Relaxed crystal structures

In2Se3 (P61), relaxed in HSE06:
{"group": "P6_1", "cell": {"a": 7.281, "c": 19.759}, "sites": [["In", "6a", -0.0017, 0.2997, 0], ["In", "6a", 0.012, 0.661, 0.1368], ["Se", "6a", 0.0415, 0.6748, 0.3542], ["Se", "6a", 0.0207, 0.6755, 0.0035], ["Se", "6a", 0.0643, 0.3355, 0.1424]]}

ScInTe3 (Cmc21), relaxed in HSE06:
{"group": "Cmc2_1", "cell": {"a": 4.305, "b": 23.078, "c": 7.087}, "sites": [["Sc", "4a", 0, 0.1719, 0], ["In", "4a", 0, 0.375, 0.0767], ["Te", "4a", 0, 0.069, 0.7523], ["Te", "4a", 0, 0.2687, 0.279], ["Te", "4a", 0, 0.389, 0.692]]}

Ca3In2Ge3O12 (Ia-3d), relaxed in HSE06:
{"group": "Ia-3d", "cell": {"a": 12.616}, "sites": [["Ca", "24c", 0.125, 0, 0.25], ["In", "16a", 0, 0, 0], ["Ge", "24d", 0.375, 0, 0.25], ["O", "96h", 0.035, 0.0542, 0.6578]]}

In2S3 (I41/amd), relaxed in HSE06:
{"group": "I4_1/amd", "origin": 2, "cell": {"a": 7.672, "c": 32.626}, "sites": [["In", "8c", 0, 0, 0], ["In", "8e", 0, 0.25, 0.2044], ["In", "16h", 0, 0.9824, 0.3319], ["S", "16h", 0, 0.9935, 0.2506], ["S", "16h", 0, 0.0136, 0.0774], ["S", "16h", 0, 0.0217, 0.4127]]}

In2SeS2 (I41md), relaxed in HSE06:
{"group": "I4_1md", "cell": {"a": 7.433, "c": 11.486}, "sites": [["In", "8b", 0, 0.2328, 0], ["Se", "4a", 0, 0, 0.6142], ["S", "8b", 0, 0.2564, 0.2151]]}

In2SeS2 (P61), relaxed in HSE06:
{"group": "P6_1", "cell": {"a": 7.127, "c": 19.331}, "sites": [["In", "6a", -0.0095, 0.2795, 0], ["In", "6a", 0.0164, 0.6497, 0.1366], ["S", "6a", 0.0601, 0.7061, 0.3586], ["Se", "6a", 0.0188, 0.6638, 0.0012], ["S", "6a", 0.0563, 0.3255, 0.1384]]}
